Relaxed surfaces of HgZnSn2Sb4 (I-4)

Miller indices refer to the conventional cell with roughly a = 6.5 Å, c = 13.0 Å. A slab's termination, or an adsorbate's site, needn't be the most stable one. Unless it was free, the lattice is the bulk crystal's, which may come from another functional.

A (116) slab (12 Hg, 48 Sb, 24 Sn and 12 Zn atoms), relaxed in r2SCAN+rVV10 with the first 40 atoms held:
96
Lattice="14.9927 0 0 0 18.0829 0 0 0 25.8611" pbc="T T F"
Sb 6.216 6.802 10.855
Sb 6.216 15.844 10.855
Sb 6.004 2.239 10.955
Sb 13.633 4.638 11.012
Sb 13.671 8.924 10.994
Sb 6.004 11.281 10.955
Sb 13.633 13.679 11.012
Sb 13.671 17.966 10.994
Hg 6.814 0 12.4
Sn 14.31 2.26 12.4
Sn 6.814 4.521 12.4
Zn 14.31 6.781 12.4
Hg 6.814 9.041 12.4
Sn 14.31 11.302 12.4
Sn 6.814 13.562 12.4
Zn 14.31 15.823 12.4
Sb 2.126 2.282 12.783
Sb 2.126 11.323 12.783
Sb 9.544 0.117 12.94
Sb 9.582 4.403 12.921
Sb 1.914 6.76 12.882
Sb 9.544 9.159 12.94
Sb 9.582 13.445 12.921
Sb 1.914 15.801 12.882
Sn 2.725 0 14.327
Zn 10.221 2.26 14.327
Hg 2.725 4.521 14.327
Sn 10.221 6.781 14.327
Sn 2.725 9.041 14.327
Zn 10.221 11.302 14.327
Hg 2.725 13.562 14.327
Sn 10.221 15.823 14.327
Sb 13.03 6.802 14.71
Sb 13.03 15.844 14.71
Sb 12.818 2.239 14.81
Sb 5.493 8.924 14.849
Sb 12.818 11.281 14.81
Sb 5.493 17.966 14.849
Sb 5.454 4.638 14.867
Sb 5.454 13.679 14.867
Sb 5.79 0.025 7.325
Sb 5.95 9.44 7.437
Sb 6.424 14.366 8.282
Sb 10.087 7.181 8.62
Sn 7.469 11.635 8.63
Sb 10.289 16.17 8.634
Zn 7.754 16.671 8.593
Sb 3.316 13.665 8.698
Sb 3.257 0.199 8.8
Sn 7.574 1.624 8.75
Sb 10.27 2.412 8.775
Zn 7.574 7.882 8.84
Sb 3.312 9.309 8.795
Sb 10.318 11.515 8.792
Sb 3.292 4.643 8.902
Hg 0.411 10.186 9.144
Hg 0.395 1.141 9.16
Sn 0.709 3.884 9.279
Sn 0.688 12.936 9.266
Hg 10.155 4.909 10.169
Hg 10.37 13.926 10.249
Sn 10.853 0.151 10.414
Zn 3.417 2.328 10.416
Sn 10.819 9.225 10.405
Zn 3.421 11.46 10.393
Sn 3.408 15.943 10.428
Sn 3.451 7.013 10.491
Hg 13.983 0.025 15.941
Zn 6.351 6.757 16.236
Hg 13.787 8.981 16.181
Sn 6.217 11.308 16.243
Sn 6.106 2.291 16.264
Sn 13.464 13.544 16.307
Zn 6.031 15.792 16.315
Sb 0.974 4.284 16.592
Sn 13.053 4.561 16.574
Sb 8.938 2.216 16.703
Sb 9.04 11.569 16.738
Sb 1.249 13.279 16.724
Sb 8.718 16.251 16.738
Sb 8.9 7.463 16.798
Sb 1.502 9.095 16.935
Sb 1.572 0.096 16.96
Hg 9.215 4.851 17.207
Sn 10.659 0.126 17.443
Sn 2.487 6.437 17.48
Zn 2.611 2.518 17.609
Sn 11.426 10.181 17.606
Sn 2.589 15.551 17.564
Zn 2.755 11.333 17.683
Hg 10.042 14.083 17.693
Sb 4.986 5.928 18.525
Sb 4.881 3.062 18.736
Sb 4.996 12.047 18.739
Sb 12.233 12.821 18.723
Sb 5.032 14.938 18.684
